Relaxed structures: Ti4WC4N

In Ti4WC4N, one N atom in 4 was replaced by O, P or S. All runs used one cell of 40 atoms, in which the atoms and the lattice relaxed.

O substituting for N in Ti4WC4N (R-3m), 1 in 4, relaxed in r2SCAN:
{"group": "R-3m", "cell": {"a": 6.101, "c": 37.405}, "sites": [["C", "6c", 0, 0, 0.2002], ["C", "6c", 0, 0, 0.399], ["C", "18h", 0.0003, 0.5001, 0.7999], ["C", "18h", 0.001, 0.5005, 0.601], ["N", "9e", 0, 0.5, 0], ["O", "3a", 0, 0, 0], ["Ti", "6c", 0, 0, 0.0992], ["Ti", "6c", 0, 0, 0.3002], ["Ti", "18h", 0.001, 0.5005, 0.9004], ["Ti", "18h", 0.0066, 0.5033, 0.299], ["W", "3b", 0, 0, 0.5], ["W", "9d", 0, 0.5, 0.5]]}

O substituting for N in Ti4WC4N (R-3m), 1 in 4, relaxed in PBEsol:
{"group": "R-3m", "cell": {"a": 6.06, "c": 37.143}, "sites": [["C", "6c", 0, 0, 0.1009], ["C", "6c", 0, 0, 0.2996], ["C", "18h", 0.0003, 0.5001, 0.2997], ["C", "18h", 0.0009, 0.5004, 0.101], ["N", "9d", 0, 0.5, 0.5], ["O", "3b", 0, 0, 0.5], ["Ti", "6c", 0, 0, 0.1996], ["Ti", "6c", 0, 0, 0.4009], ["Ti", "18h", 0.0008, 0.5004, 0.4006], ["Ti", "18h", 0.0063, 0.5032, 0.7993], ["W", "3a", 0, 0, 0], ["W", "9e", 0, 0.5, 0]]}

P substituting for N in Ti4WC4N (R-3m), 1 in 4, relaxed in r2SCAN:
{"group": "R-3m", "cell": {"a": 6.155, "c": 37.698}, "sites": [["C", "6c", 0, 0, 0.1996], ["C", "6c", 0, 0, 0.4013], ["C", "18h", 0.0006, 0.5003, 0.8003], ["C", "18h", 0.002, 0.501, 0.4], ["N", "9e", 0, 0.5, 0], ["P", "3a", 0, 0, 0], ["Ti", "6c", 0, 0, 0.1002], ["Ti", "6c", 0, 0, 0.2995], ["Ti", "18h", 0.0033, 0.5016, 0.8995], ["Ti", "18h", 0.017, 0.5085, 0.2974], ["W", "3b", 0, 0, 0.5], ["W", "9d", 0, 0.5, 0.5]]}

P substituting for N in Ti4WC4N (R-3m), 1 in 4, relaxed in PBEsol:
{"group": "R-3m", "cell": {"a": 6.112, "c": 37.432}, "sites": [["C", "6c", 0, 0, 0.0985], ["C", "6c", 0, 0, 0.3003], ["C", "18h", 0.0006, 0.5003, 0.3001], ["C", "18h", 0.0016, 0.5008, 0.9], ["N", "9d", 0, 0.5, 0.5], ["P", "3b", 0, 0, 0.5], ["Ti", "6c", 0, 0, 0.2003], ["Ti", "6c", 0, 0, 0.4], ["Ti", "18h", 0.0033, 0.5017, 0.3996], ["Ti", "18h", 0.0177, 0.5088, 0.7975], ["W", "3a", 0, 0, 0], ["W", "9e", 0, 0.5, 0]]}

S substituting for N in Ti4WC4N (R-3m), 1 in 4, relaxed in r2SCAN:
{"group": "R-3m", "cell": {"a": 6.15, "c": 37.708}, "sites": [["C", "6c", 0, 0, 0.1996], ["C", "6c", 0, 0, 0.4013], ["C", "18h", 0.0008, 0.5004, 0.8004], ["C", "18h", 0.0009, 0.5005, 0.3999], ["N", "9e", 0, 0.5, 0], ["S", "3a", 0, 0, 0], ["Ti", "6c", 0, 0, 0.1], ["Ti", "6c", 0, 0, 0.2999], ["Ti", "18h", 0.0034, 0.5017, 0.8995], ["Ti", "18h", 0.0187, 0.5094, 0.2969], ["W", "3b", 0, 0, 0.5], ["W", "9d", 0, 0.5, 0.5]]}

S substituting for N in Ti4WC4N (R-3m), 1 in 4, relaxed in PBEsol:
{"group": "R-3m", "cell": {"a": 6.108, "c": 37.431}, "sites": [["C", "6c", 0, 0, 0.0985], ["C", "6c", 0, 0, 0.3002], ["C", "18h", 0.0007, 0.5004, 0.3002], ["C", "18h", 0.0008, 0.5004, 0.8999], ["N", "9d", 0, 0.5, 0.5], ["S", "3b", 0, 0, 0.5], ["Ti", "6c", 0, 0, 0.1999], ["Ti", "6c", 0, 0, 0.4001], ["Ti", "18h", 0.0032, 0.5016, 0.3997], ["Ti", "18h", 0.0189, 0.5094, 0.7971], ["W", "3a", 0, 0, 0], ["W", "9e", 0, 0.5, 0]]}
